Relaxed point defects in Ba2ZrO4 (I4/mmm)

Each is one defect in a periodic cell, named by the atoms that it adds and removes. Nearby atoms may have rearranged, and its site needn't be the most stable one. Unless it was free, the lattice is the bulk crystal's, which may come from another functional.

Ba in place of one O atom (Ba19O35Zr9, charge -1, atomic moments summing to 0.6 μB), loosely relaxed in r2SCAN:
63
Lattice="-6.2941 -6.2941 -6.7369 -6.2941 6.2941 -6.7369 6.2941 -6.2941 -6.7369" pbc="T T T"
Ba -6.306 -6.236 -17.912
Ba -2.148 -10.43 -15.461
O -4.133 -8.428 -15.524
Ba -2.135 -6.297 -15.476
O -4.145 -4.154 -15.497
Ba -2.158 -2.166 -15.465
Ba -6.309 -2.117 -15.486
Ba -6.251 -6.231 -15.054
Zr -0.014 -8.4 -13.475
O -2.102 -4.216 -13.457
O -8.38 -2.104 -13.462
O -4.226 -2.093 -13.474
O -2.112 -8.381 -13.442
O -4.186 -6.295 -13.352
O -6.305 -4.198 -13.353
Zr -4.178 -4.166 -13.408
Ba -2.046 -6.287 -11.491
Ba -6.3 -2.036 -11.486
O -0.027 -8.297 -11.374
O -0.003 -4.225 -11.401
Ba -10.392 -2.16 -11.432
Ba -2.202 -2.138 -11.419
O -8.346 -0.007 -11.377
O -4.228 0.012 -11.402
O -4.133 -4.109 -11.316
O -6.262 -6.259 -9.031
O -2.018 -6.29 -8.885
O 1.914 -6.288 -8.907
O -6.311 -2.094 -8.857
O -6.314 2.001 -8.892
Ba -0.02 -4.171 -8.761
O -2.227 -2.192 -8.781
O -2.162 2.149 -8.783
Ba -4.174 -4.165 -8.713
Ba -4.176 -0.006 -8.746
Ba -4.157 4.151 -8.724
O 4.123 -6.316 -7.064
O -4.165 -6.352 -6.931
O -6.305 4.165 -6.943
Zr -2.109 -6.294 -6.769
O -0.016 -6.303 -6.758
Zr 2.082 -6.29 -6.801
O -6.34 -4.206 -6.788
O 2.076 -4.197 -6.751
O -6.3 -0.01 -6.776
Zr -6.303 2.097 -6.772
O -2.105 -4.207 -6.717
O -4.22 -2.106 -6.694
Zr -2.132 -2.12 -6.718
O -0.016 -2.1 -6.688
Zr 2.1 -2.116 -6.707
O -2.135 -0.005 -6.676
O -4.211 2.086 -6.739
Zr -2.131 2.117 -6.698
Ba -0.008 -4.256 -4.76
Ba -4.266 0.006 -4.76
Ba -0.037 -0.03 -4.761
Ba -4.098 -4.103 -4.654
Ba 4.053 -4.084 -4.667
O 2.105 -2.172 -4.597
O -2.136 -2.134 -4.597
O -2.192 2.141 -4.593
Zr -0.021 -0.014 -0.314

Ba in place of one Zr atom (Ba19O36Zr8, charge -2), loosely relaxed in r2SCAN:
63
Lattice="-6.2941 -6.2941 -6.7369 -6.2941 6.2941 -6.7369 6.2941 -6.2941 -6.7369" pbc="T T T"
Ba -6.095 -6.429 -19.879
O -4.179 -8.378 -15.572
O -4.19 -4.229 -15.584
O -8.432 -4.103 -15.554
Ba -2.101 -6.304 -15.481
Ba -10.402 -2.168 -15.531
Ba -6.27 -2.066 -15.456
Ba -2.065 -1.938 -15.459
Ba -1.988 -10.583 -15.383
Ba -6.231 -6.288 -15.306
Zr -4.165 -8.406 -13.47
Zr 0.003 -8.35 -13.45
Zr -8.368 -4.197 -13.492
Zr -4.154 -4.181 -13.488
O -2.089 -4.209 -13.462
O -4.233 -2.104 -13.478
Zr -4.221 0.007 -13.454
O -2.094 -8.363 -13.427
O -4.118 -6.291 -13.447
O -6.28 -4.193 -13.439
O -8.356 -2.106 -13.446
O -0.009 -6.288 -13.266
O -6.309 0.013 -13.313
Ba -6.258 -6.291 -11.553
Ba -2.082 -6.284 -11.479
Ba -6.266 -2.118 -11.496
O -4.214 -4.163 -11.365
O 0.03 -3.956 -11.406
Ba -2.146 -2.079 -11.428
O -8.74 -0.021 -11.412
O 0.058 -8.401 -11.314
O -8.46 -4.122 -11.347
O -4.246 -0.031 -11.33
O -0.634 -0.015 -10.828
O -1.648 -6.293 -8.929
O 1.97 -6.275 -8.853
O -6.281 1.661 -8.918
O -2.184 -2.244 -8.82
O -6.299 -1.979 -8.847
Ba 0.014 -4.209 -8.735
Ba -4.281 -4.14 -8.733
Ba -4.18 -0.017 -8.727
O -3.913 -6.292 -7.437
O -6.228 3.941 -7.323
Zr -2.076 -6.29 -6.764
O 4.042 -6.287 -6.786
Zr -2.087 -2.115 -6.76
Zr -6.285 2.06 -6.787
O -2.075 -4.194 -6.679
O 2.063 -4.184 -6.699
O -6.212 -4.025 -6.736
O 0.003 -2.108 -6.74
O -4.177 -1.997 -6.72
O -2.05 -0.004 -6.736
O -4.168 2.015 -6.726
Ba -4.167 -0.002 -4.755
Ba 0.023 -4.19 -4.747
Ba 4.22 -4.25 -4.724
Ba -4.137 -4.044 -4.713
Ba -4.057 4.008 -4.669
O -2.188 -2.153 -4.621
O 2.048 -2.089 -4.63
O -0.305 0.144 -2.42

Ba in place of one Zr atom (Ba19O36Zr8, charge -1, atomic moments summing to 0.9 μB), loosely relaxed in r2SCAN:
63
Lattice="-6.2941 -6.2941 -6.7369 -6.2941 6.2941 -6.7369 6.2941 -6.2941 -6.7369" pbc="T T T"
O -4.177 -8.409 -15.563
O -8.382 -4.196 -15.556
O -4.196 -4.198 -15.569
Ba -2.127 -6.299 -15.497
Ba -6.263 -2.081 -15.45
Ba -2.052 -10.535 -15.378
Ba -2.122 -2.004 -15.441
Ba -6.268 -6.294 -15.3
Zr -4.175 -8.403 -13.46
Zr -0.01 -8.335 -13.455
Zr -8.378 -4.204 -13.464
Zr -4.171 -4.183 -13.471
O -2.105 -4.224 -13.462
O -8.365 -2.112 -13.467
O -4.234 -2.105 -13.461
O -2.11 -8.34 -13.427
O -4.178 -6.291 -13.448
O -6.286 -4.21 -13.41
Zr -4.216 0.007 -13.434
O -0.01 -6.285 -13.265
Ba -12.342 -0.094 -13.262
O -6.317 0.01 -13.264
Ba -2.056 -10.529 -11.487
Ba -6.261 -6.301 -11.532
Ba -2.083 -6.282 -11.458
Ba -6.276 -2.124 -11.485
Ba -2.124 -2.088 -11.461
O -8.836 -0.008 -11.465
O -4.194 -4.156 -11.35
O 0.015 -3.975 -11.399
O 0.029 -8.42 -11.317
O -8.446 -4.129 -11.33
O -4.18 -0.025 -11.32
O -0.307 -0.021 -10.943
O -1.609 -6.285 -8.917
O -6.318 -1.958 -8.852
O -6.305 1.687 -8.915
O 1.98 -6.271 -8.829
O -2.135 -2.143 -8.825
Ba -4.11 4.03 -8.793
Ba 0.022 -4.19 -8.731
Ba -4.238 -4.061 -8.748
Ba -4.193 -0.015 -8.721
O -3.907 -6.313 -7.58
O -6.264 3.945 -7.283
Zr -2.076 -6.292 -6.794
O 4.064 -6.305 -6.764
O -6.278 -4.009 -6.772
Zr -6.301 2.053 -6.78
O -2.103 -4.192 -6.721
O 2.079 -4.184 -6.689
Zr -2.096 -2.109 -6.736
O 0 -2.1 -6.718
O -4.183 -2.013 -6.722
O -2.053 -0.006 -6.678
O -4.174 2.022 -6.728
Ba 0.008 -4.18 -4.741
Ba -4.163 -4.045 -4.697
Ba -4.188 -0.001 -4.734
Ba -4.09 4.022 -4.666
O -2.151 -2.162 -4.607
O 2.051 -2.098 -4.621
O -0.28 0.123 -2.377

Zr in place of one O atom (Ba18O35Zr10, charge +2), loosely relaxed in r2SCAN:
63
Lattice="-6.2941 -6.2941 -6.7369 -6.2941 6.2941 -6.7369 6.2941 -6.2941 -6.7369" pbc="T T T"
O -4.115 -8.432 -15.601
O -4.115 -4.156 -15.602
Ba -2.079 -10.433 -15.508
Ba -2.078 -6.292 -15.504
Ba -2.079 -2.157 -15.507
Ba -6.168 -2.064 -15.461
Ba -6.035 -6.293 -15.436
O -8.382 -2.124 -13.689
O -6.284 -4.134 -13.586
O -0.045 -10.481 -13.455
Zr -4.201 -8.383 -13.505
O -2.085 -8.284 -13.499
O -4.226 -6.294 -13.532
O -2.084 -4.306 -13.496
Zr -4.2 -4.205 -13.506
O -0.044 -2.108 -13.459
O -4.112 -2.102 -13.431
O -10.528 0 -13.359
Zr -4.107 0 -13.369
Zr -0.034 0 -13.402
O -2.03 0 -12.786
Ba -2.073 -9.984 -11.555
Ba -2.071 -2.599 -11.556
Ba -6.282 -6.294 -11.495
Ba -2.085 -6.298 -11.517
Ba -6.296 -2.102 -11.524
O -4.257 -8.29 -11.376
O 0.063 -8.296 -11.377
O -4.256 -4.298 -11.377
O 0.065 -4.294 -11.379
O -8.36 -4.124 -11.449
O -8.323 0 -11.446
O -4.196 -0.003 -11.245
Zr -1.956 0 -10.49
O -2.136 -1.581 -8.983
O -2.135 1.576 -8.984
O -2.147 -6.293 -8.896
O -6.313 -2.125 -8.87
O -6.315 2.124 -8.871
O 2.369 -6.294 -8.727
Ba -4.281 -4.249 -8.712
Ba 0.129 -4.229 -8.724
Ba -4.426 -0.001 -8.651
Ba -4.278 4.25 -8.712
O -2.088 -4.169 -6.954
Zr -2.075 -6.293 -6.807
O 0.069 -6.294 -6.769
O 0.01 -2.159 -6.847
Zr -6.266 -2.086 -6.772
O -4.178 -2.125 -6.811
Zr -2.08 -2.051 -6.79
O -6.271 0 -6.761
Zr -6.265 2.086 -6.773
O -4.177 2.125 -6.814
Zr -2.08 2.052 -6.789
O 2.182 -4.193 -6.692
O -2.072 0.001 -6.565
Ba -0.006 -4.194 -4.787
Ba -4.121 -4.128 -4.788
Ba -4.126 4.127 -4.787
O -2.066 -2.168 -4.711
Ba -4.177 0 -4.735
O -0.167 -0.001 -1.993

Zr in place of one O atom (Ba18O35Zr10, charge +4), loosely relaxed in r2SCAN:
63
Lattice="-6.2941 -6.2941 -6.7369 -6.2941 6.2941 -6.7369 6.2941 -6.2941 -6.7369" pbc="T T T"
O -4.149 -8.417 -15.607
O -4.149 -4.172 -15.606
Ba -2.08 -10.403 -15.516
Ba -2.089 -6.294 -15.505
Ba -2.081 -2.184 -15.515
Ba -6.197 -2.066 -15.447
Ba -6.045 -6.295 -15.338
O -8.373 -2.131 -13.658
O -6.301 -4.168 -13.606
Zr -4.201 -8.382 -13.518
O -2.082 -8.289 -13.541
O -4.211 -6.294 -13.494
O -2.082 -4.299 -13.541
Zr -4.2 -4.205 -13.517
O -6.203 0 -13.465
O -0.043 -10.497 -13.426
O 0.016 -6.294 -13.447
O -4.103 -2.097 -13.438
O -0.043 -2.091 -13.426
O -10.541 -0.001 -13.389
Zr -4.099 0 -13.434
O -2.043 -0.002 -12.812
Ba -2.054 -9.947 -11.607
Ba -2.057 -2.645 -11.604
Ba -6.233 -6.296 -11.46
Ba -2.094 -6.291 -11.519
Ba -10.434 -2.108 -11.522
Ba -6.264 -2.08 -11.504
O -4.226 -8.326 -11.396
O 0.06 -8.325 -11.383
O -4.231 -4.261 -11.395
O 0.064 -4.262 -11.383
O -8.364 -4.104 -11.429
O -8.337 0.002 -11.443
O -4.099 0.002 -11.184
Zr -2.166 -0.002 -10.402
O -2.118 -1.55 -9.168
O -2.122 1.549 -9.169
O -2.116 -6.297 -8.88
O -6.295 -2.128 -8.854
O -6.295 2.126 -8.854
O 2.338 -6.292 -8.736
Ba -4.236 -4.223 -8.721
Ba 0.092 -4.226 -8.709
Ba -4.24 4.225 -8.722
Ba -4.498 -0.003 -8.564
O -2.08 -4.163 -6.92
O -0.006 -2.127 -6.868
Zr -2.076 -6.294 -6.798
Zr -6.258 -2.089 -6.767
O -4.16 -2.119 -6.832
Zr -6.259 2.089 -6.767
O -4.16 2.118 -6.834
Zr 6.243 -6.294 -6.74
O 2.193 -4.197 -6.702
Zr -2.081 -2.071 -6.682
Zr -2.081 2.071 -6.681
O -2.065 0 -6.613
Ba -4.143 -4.188 -4.784
Ba 0.03 -4.215 -4.767
O -2.071 -2.191 -4.693
Ba -4.21 -0.001 -4.713
O -0.137 0.001 -2.012

Zr in place of one O atom (Ba18O35Zr10, charge +6), loosely relaxed in r2SCAN:
63
Lattice="-6.2941 -6.2941 -6.7369 -6.2941 6.2941 -6.7369 6.2941 -6.2941 -6.7369" pbc="T T T"
Zr -6.392 -4.298 -17.335
O -4.887 -4.29 -16.061
O -7.859 -4.24 -15.968
Ba -2.073 -6.375 -15.5
Ba -2.066 -2.114 -15.522
Ba -6.31 -1.945 -15.34
O -2.152 -4.265 -13.715
O -4.249 -6.282 -13.614
O -8.446 -2.145 -13.62
O -4.129 -2.132 -13.593
Zr -0.047 -8.476 -13.479
O -2.159 -8.416 -13.47
O 0.002 -6.395 -13.465
O -0.109 -2.057 -13.466
O -6.304 -0.06 -13.469
O -6.316 -4.17 -13.445
Zr -4.239 -4.22 -13.411
Zr -12.464 0.003 -13.446
O -0.24 -10.58 -13.02
O -3.831 -0.058 -11.584
Ba -2.129 -6.325 -11.538
O 0.041 -4.256 -11.478
Ba -6.377 -2.154 -11.477
Ba -2.111 -2.184 -11.491
O -8.369 -0.083 -11.455
O -4.151 -4.24 -11.439
O -0.188 0.035 -11.302
O -0.08 -8.641 -11.236
O -2.095 -6.331 -8.899
O -2.191 -2.191 -8.891
O 2.049 -2.125 -8.918
O -6.263 2.023 -8.928
O 2.439 -6.326 -8.795
Ba -4.161 -4.182 -8.8
Ba -0.057 -4.185 -8.819
Ba 4.123 -4.161 -8.819
O -6.3 -2.287 -8.783
Ba -4.269 -0.087 -8.785
Ba -4.278 4.2 -8.739
Ba -0.061 -0.275 -8.608
O -4.184 2.085 -6.991
O -2.021 -4.245 -6.856
O 2.021 -4.238 -6.856
Zr 2.038 -2.057 -6.878
Zr -2.103 -6.344 -6.836
Zr 1.944 -6.335 -6.817
O -4.224 -6.241 -6.793
Zr -2.134 -2.11 -6.828
O -0.045 -2.138 -6.791
O -2.171 -0.019 -6.835
Zr -6.328 2.039 -6.816
O -4.239 -2.245 -6.678
Zr -2.105 2.068 -6.729
Ba -3.62 -4.207 -4.858
Ba -0.058 -4.149 -4.825
Ba 3.49 -3.983 -4.817
Ba -4.212 -0.019 -4.769
Ba -4.213 4.116 -4.796
O -2.025 -2.16 -4.691
O 1.912 -2.024 -4.686
Ba -0.052 -0.074 -4.737
O -2.192 2.123 -4.736
O -0.349 0.093 -1.92

Zr in place of one O atom (Ba18O35Zr10, charge -2), loosely relaxed in r2SCAN:
63
Lattice="-6.2941 -6.2941 -6.7369 -6.2941 6.2941 -6.7369 6.2941 -6.2941 -6.7369" pbc="T T T"
O -4.129 -4.092 -15.575
Ba -2.076 -6.311 -15.477
Ba -6.299 -6.209 -15.497
Ba -10.372 -2.061 -15.475
Ba -2.132 -2.086 -15.46
O -8.507 -3.948 -15.437
Ba -6.256 -2.073 -15.443
O -4.214 -6.279 -13.576
Zr -4.222 -8.361 -13.528
O -2.115 -8.307 -13.473
Zr -4.187 -4.19 -13.498
O -2.078 -4.215 -13.509
O -2.056 -0.09 -13.486
Zr -8.328 -0.002 -13.457
Zr 0.002 -8.443 -13.423
Zr -8.391 -4.188 -13.412
O -6.284 -4.158 -13.436
O -8.369 -2.082 -13.351
O -4.196 -2.098 -13.423
Zr -4.145 0.014 -13.374
O -0.136 -10.591 -13.068
Ba -6.284 -6.286 -11.528
Ba -2.054 -6.222 -11.509
O -4.338 -8.232 -11.38
O -4.139 -4.284 -11.375
O -0.001 -4.257 -11.418
Ba -2.214 -2.262 -11.356
Ba -6.299 -2.108 -11.441
O -8.346 0.014 -11.353
Zr -0.986 0.229 -11.408
Ba -2.297 -9.955 -11.265
O -0.03 -8.203 -11.324
O -4.565 -0.063 -11.34
O -6.364 -6.09 -8.985
O -2.033 -6.331 -8.88
O 2.136 -2.201 -8.85
O -6.291 1.887 -8.915
O 2.133 -6.291 -8.815
O -6.281 -2.332 -8.778
O -2.232 -2.268 -8.785
Ba -4.096 -0.001 -8.778
Ba 4.211 -4.252 -8.66
Ba -4.177 -4.217 -8.726
Ba 0.029 -4.213 -8.747
O -6.135 4.08 -7.115
O -4.103 -6.269 -6.879
O 0.033 -6.272 -6.836
O -0.006 -2.149 -6.804
O -6.281 -0.066 -6.805
O -2.078 -0.007 -6.794
Zr -6.262 2.043 -6.824
O -2.049 -4.211 -6.695
O -4.211 -2.151 -6.671
Zr -2.091 -2.113 -6.73
O -4.188 2.012 -6.701
O 2.149 -4.183 -6.635
Ba -0.014 -4.209 -4.752
Ba -4.147 -4.174 -4.74
Ba -4.196 -0.012 -4.744
Ba -4.22 4.125 -4.733
O -2.047 -2.032 -4.614
O -2.122 2.023 -4.573
Zr 0.134 -0.153 -0.171

Zr in place of one O atom (Ba18O35Zr10, charge -4), loosely relaxed in r2SCAN:
63
Lattice="-6.2941 -6.2941 -6.7369 -6.2941 6.2941 -6.7369 6.2941 -6.2941 -6.7369" pbc="T T T"
Zr -6.247 -6.295 -20.129
O -4.086 -8.487 -15.572
O -4.078 -4.112 -15.573
Ba -2.08 -6.294 -15.478
O -8.573 -3.809 -15.492
Ba -6.282 -2.115 -15.477
Ba -6.149 -6.296 -15.438
Ba -10.522 -2.024 -15.429
Ba -2.067 -2.028 -15.433
Zr -4.193 -8.384 -13.488
O -2.081 -8.276 -13.489
O -4.213 -6.295 -13.539
O -2.082 -4.306 -13.485
Zr -8.395 -4.177 -13.49
Zr -4.194 -4.206 -13.491
O -6.297 -4.136 -13.53
O -4.197 -2.098 -13.443
Zr -8.369 -0.001 -13.434
Zr -4.17 -0.001 -13.392
O -8.38 -2.07 -13.33
O -2.109 -0.002 -13.305
Ba -2.122 -10.032 -11.456
Ba -2.056 -6.29 -11.5
Ba -2.136 -2.545 -11.451
Ba -6.301 -2.1 -11.498
O -4.288 -8.24 -11.351
O 0.024 -8.233 -11.378
O -4.284 -4.351 -11.352
O 0.018 -4.347 -11.378
O -4.481 -0.009 -11.352
O -8.277 0 -11.327
Zr -1.146 0.003 -11.112
O -2.101 -6.296 -8.859
O -6.271 -2.056 -8.91
O -6.272 2.052 -8.908
O 2.215 -6.292 -8.83
O -2.273 -2.482 -8.758
Ba -4.097 -0.001 -8.799
Ba -4.228 -4.271 -8.691
Ba 4.227 -4.268 -8.696
Ba 0.016 -4.18 -8.74
O 0.014 -6.294 -6.854
O -6.238 -4.127 -6.866
O -2.075 0.001 -6.877
O -6.237 4.128 -6.869
O -4.138 -6.294 -6.754
O -0.003 -2.162 -6.793
Zr -6.259 -2.071 -6.807
Zr -2.099 -2.118 -6.753
O -6.249 0.001 -6.841
Zr -6.26 2.072 -6.807
O 2.099 -4.199 -6.697
O -4.187 -2.061 -6.681
O -4.19 2.061 -6.681
O -2.087 -4.225 -6.595
Ba -0.004 -4.196 -4.761
Ba -4.178 0 -4.765
Ba -0.026 -0.001 -4.777
Ba -4.221 -4.153 -4.718
Ba -4.222 4.15 -4.717
O -2.048 -2.004 -4.614
O -2.05 2.007 -4.613
O -0.173 0.002 -2.19

Zr in place of one O atom (Ba18O35Zr10, charge +3, atomic moments summing to 0.7 μB), loosely relaxed in r2SCAN:
63
Lattice="-6.2941 -6.2941 -6.7369 -6.2941 6.2941 -6.7369 6.2941 -6.2941 -6.7369" pbc="T T T"
O -4.131 -8.425 -15.606
O -4.129 -4.163 -15.607
Ba -2.082 -10.413 -15.511
Ba -2.082 -6.294 -15.506
Ba -2.082 -2.175 -15.512
Ba -6.174 -2.056 -15.455
Ba -6.031 -6.293 -15.381
O -8.375 -2.127 -13.681
O -6.289 -4.153 -13.602
Zr -4.199 -8.384 -13.512
O -2.083 -8.291 -13.515
O -4.21 -6.294 -13.516
O -2.083 -4.298 -13.514
Zr -4.199 -4.204 -13.512
Zr -0.046 0 -13.454
O -0.045 -10.491 -13.436
O -4.106 -2.099 -13.429
O -0.044 -2.098 -13.438
O -10.533 0 -13.384
Zr -4.097 0 -13.397
O -2.031 -0.002 -12.805
Ba -2.075 -9.962 -11.569
Ba -2.074 -2.627 -11.569
Ba -6.265 -6.295 -11.489
Ba -2.087 -6.295 -11.518
Ba -10.417 -2.144 -11.528
Ba -6.289 -2.099 -11.519
O -4.248 -8.311 -11.387
O 0.05 -8.317 -11.38
O -4.25 -4.276 -11.388
O 0.054 -4.272 -11.381
O -8.359 -4.119 -11.448
O -8.337 0.001 -11.447
O -4.118 0.001 -11.211
Zr -2.06 -0.001 -10.432
O -2.135 -1.57 -9.04
O -2.135 1.568 -9.042
O -2.126 -6.295 -8.892
O -6.309 -2.127 -8.862
O -6.31 2.125 -8.863
O 2.36 -6.294 -8.726
Ba -4.264 -4.24 -8.717
Ba 0.122 -4.237 -8.718
Ba -4.262 4.24 -8.718
Ba -4.468 -0.001 -8.612
O -2.081 -4.167 -6.945
O 0.005 -2.141 -6.864
Zr -2.075 -6.294 -6.806
Zr -6.263 -2.089 -6.767
O -4.172 -2.122 -6.819
Zr -2.081 -2.058 -6.752
Zr -6.263 2.088 -6.768
O -4.172 2.121 -6.821
Zr -2.081 2.058 -6.751
O 0.084 -6.294 -6.738
O 2.188 -4.195 -6.692
O -6.278 -0.001 -6.733
O -2.072 0 -6.582
Ba -4.121 -4.151 -4.791
Ba 0.005 -4.196 -4.782
O -2.066 -2.175 -4.712
Ba -4.189 0 -4.724
O -0.154 0 -2.012

Zr in place of one O atom (Ba18O35Zr10, charge +5, atomic moments summing to 0.4 μB), loosely relaxed in r2SCAN:
63
Lattice="-6.2941 -6.2941 -6.7369 -6.2941 6.2941 -6.7369 6.2941 -6.2941 -6.7369" pbc="T T T"
Zr -6.364 -4.262 -17.329
O -4.859 -4.27 -16.039
O -7.845 -4.224 -15.989
Ba -2.075 -6.382 -15.492
Ba -2.078 -2.068 -15.502
Ba -6.32 -1.926 -15.332
O -2.159 -4.246 -13.726
O -4.227 -6.295 -13.594
O -8.445 -2.146 -13.601
O -4.156 -2.139 -13.588
O -2.145 -8.461 -13.463
Zr -0.038 -8.472 -13.476
O -0.022 -6.388 -13.469
O -0.074 -2.068 -13.478
O -6.31 -0.047 -13.517
O -6.316 -4.187 -13.44
Zr -4.241 -4.226 -13.414
O -0.123 -10.548 -12.993
Ba -2.128 -6.339 -11.536
O 0.019 -4.247 -11.478
Ba -6.346 -2.113 -11.475
Ba -2.124 -2.121 -11.517
O -4.15 -0.078 -11.475
O -4.134 -4.231 -11.443
O -8.349 -0.064 -11.446
O -0.155 0.069 -11.269
O -0.048 -8.597 -11.23
O -2.14 -6.329 -8.901
O 2.259 -6.342 -8.869
O -2.172 -2.162 -8.898
O 2.074 -2.124 -8.912
O -6.277 2.035 -8.923
Ba -4.17 -4.201 -8.798
Ba -0.048 -4.197 -8.819
Ba 4.126 -4.211 -8.797
O -6.31 -2.292 -8.78
Ba -4.283 -0.088 -8.753
Ba -4.267 4.204 -8.751
Ba -0.042 -0.269 -8.605
O -4.184 2.081 -6.983
O -2.026 -4.238 -6.863
O 1.99 -4.24 -6.872
Zr 2.051 -2.085 -6.854
Zr -2.117 -6.345 -6.834
Zr 1.989 -6.342 -6.826
Zr -2.125 -2.104 -6.833
O -0.036 -2.133 -6.783
O -2.15 -0.012 -6.845
Zr -6.33 2.056 -6.818
Zr -6.25 -6.282 -6.725
O -4.24 -6.261 -6.744
O -4.229 -2.223 -6.699
Zr -2.104 2.069 -6.709
Ba -3.615 -4.199 -4.874
Ba 3.529 -4.157 -4.879
Ba -0.038 -4.188 -4.823
Ba -4.22 -0.035 -4.797
Ba -4.221 4.136 -4.799
O -2.027 -2.134 -4.693
O 1.968 -2.085 -4.693
Ba -0.04 -0.081 -4.747
O -2.21 2.093 -4.724
O -0.177 0.115 -1.996

Zr in place of one O atom (Ba18O35Zr10, charge -1, atomic moments summing to 0.7 μB), loosely relaxed in r2SCAN:
63
Lattice="-6.2941 -6.2941 -6.7369 -6.2941 6.2941 -6.7369 6.2941 -6.2941 -6.7369" pbc="T T T"
O -4.132 -4.104 -15.579
Ba -2.078 -6.306 -15.476
Ba -6.313 -6.229 -15.487
Ba -10.381 -2.087 -15.453
Ba -2.149 -2.116 -15.465
O -8.484 -3.965 -15.446
Ba -6.262 -2.072 -15.44
O -4.234 -6.283 -13.572
O -2.117 -8.302 -13.474
Zr -4.203 -4.199 -13.509
O -2.084 -4.225 -13.504
O -2.046 -0.125 -13.476
Zr -8.327 -0.002 -13.461
Zr -0.002 -8.438 -13.426
Zr -8.392 -4.191 -13.41
O -6.288 -4.167 -13.425
O -8.376 -2.082 -13.359
O -4.197 -2.108 -13.437
Zr -4.143 0.006 -13.392
O -0.155 -10.602 -13.081
Ba -6.287 -6.296 -11.529
Ba -2.071 -6.243 -11.505
Ba -6.294 -2.104 -11.453
O -4.317 -8.243 -11.376
O -4.124 -4.261 -11.374
O -0.026 -4.236 -11.41
Ba -2.209 -2.367 -11.394
O -8.341 0.013 -11.356
Zr -1.044 0.223 -11.406
Ba -2.299 -9.934 -11.267
O -0.03 -8.215 -11.33
O -4.435 -0.077 -11.345
O -6.32 -6.03 -8.981
O -2.03 -6.339 -8.871
O 2.13 -2.186 -8.855
O -6.281 1.948 -8.9
O 2.137 -6.295 -8.815
O -6.28 -2.311 -8.78
O -2.22 -2.239 -8.807
Ba -4.11 -0.007 -8.759
Ba -4.162 -4.197 -8.731
Ba 0.03 -4.222 -8.736
Ba 4.208 -4.234 -8.67
Zr -6.161 -6.409 -6.958
O -6.181 4.122 -7.02
O -4.117 -6.27 -6.879
O 0.039 -6.28 -6.805
O -0.007 -2.145 -6.806
Zr 2.068 -2.07 -6.798
O -6.27 -0.057 -6.804
O -2.097 -0.007 -6.786
Zr -6.267 2.041 -6.809
O -2.051 -4.211 -6.707
O 2.152 -4.187 -6.65
O -4.212 -2.163 -6.675
Zr -2.094 -2.115 -6.732
O -4.196 2.046 -6.697
Ba -0.004 -4.204 -4.757
Ba -4.16 -4.19 -4.745
Ba -4.197 -0.016 -4.739
Ba -4.193 4.132 -4.734
O -2.036 -2.04 -4.619
O -2.123 2.05 -4.575

Zr in place of one Ba atom (Ba17O36Zr10, charge +2), loosely relaxed in r2SCAN:
63
Lattice="-6.2941 -6.2941 -6.7369 -6.2941 6.2941 -6.7369 6.2941 -6.2941 -6.7369" pbc="T T T"
Ba -2.058 -10.521 -15.459
Ba -2.212 -6.298 -15.474
O -4.767 -4.764 -15.533
Ba -6.297 -2.236 -15.469
Ba -2.057 -2.065 -15.46
O -2.137 -8.397 -13.668
O -2.137 -4.194 -13.669
O -8.388 -2.136 -13.654
O -4.201 -2.137 -13.658
Zr 0 -0.001 -13.471
O 0.001 -10.516 -13.383
Zr -4.237 -8.349 -13.389
Zr -4.238 -4.242 -13.386
O 0.001 -2.075 -13.383
O -10.516 -0.002 -13.356
O -2.072 -0.001 -13.358
O -4.152 -6.295 -13.145
O -6.295 -4.139 -13.144
Ba -2.024 -6.3 -11.474
Ba -10.484 -2.096 -11.49
Ba -2.105 -2.097 -11.499
Ba -6.292 -2.017 -11.482
O 0.001 -8.37 -11.426
O -0.001 -4.223 -11.427
O -8.364 0 -11.425
O -4.223 -0.002 -11.427
O -4.035 -8.542 -11.346
O -4.032 -4.048 -11.346
O -0.001 -0.001 -11.036
Zr -0.005 0.002 -9.054
O -2.27 -6.294 -8.885
O 2.272 -6.294 -8.887
O -6.295 -2.246 -8.888
O -6.297 2.245 -8.889
O -1.53 -1.528 -8.799
O 1.527 -1.529 -8.794
O -1.529 1.529 -8.801
Ba -4.241 -4.234 -8.722
Ba 0.005 -4.061 -8.734
Ba -4.075 0.006 -8.739
Ba -4.237 4.229 -8.723
O 0 -6.295 -6.863
O -2.093 -4.159 -6.921
O 2.093 -4.16 -6.921
O -4.157 -2.101 -6.936
O -6.294 -0.001 -6.861
O -4.157 2.101 -6.933
Zr -2.086 -6.295 -6.82
Zr 2.086 -6.295 -6.824
Zr -6.294 -2.085 -6.811
Zr -6.293 2.083 -6.812
Zr -2.056 -2.054 -6.645
Zr -2.058 2.053 -6.642
O -0.001 -2.159 -6.408
O -2.141 0 -6.406
Ba -4.19 -4.202 -4.758
Ba 4.187 -4.198 -4.762
Ba 0.006 -4.28 -4.746
Ba -4.27 -0.003 -4.734
Ba 0.004 -0.005 -4.705
O -2.265 -2.252 -4.609
O -2.266 2.25 -4.608
O -0.002 -0.001 -2.029
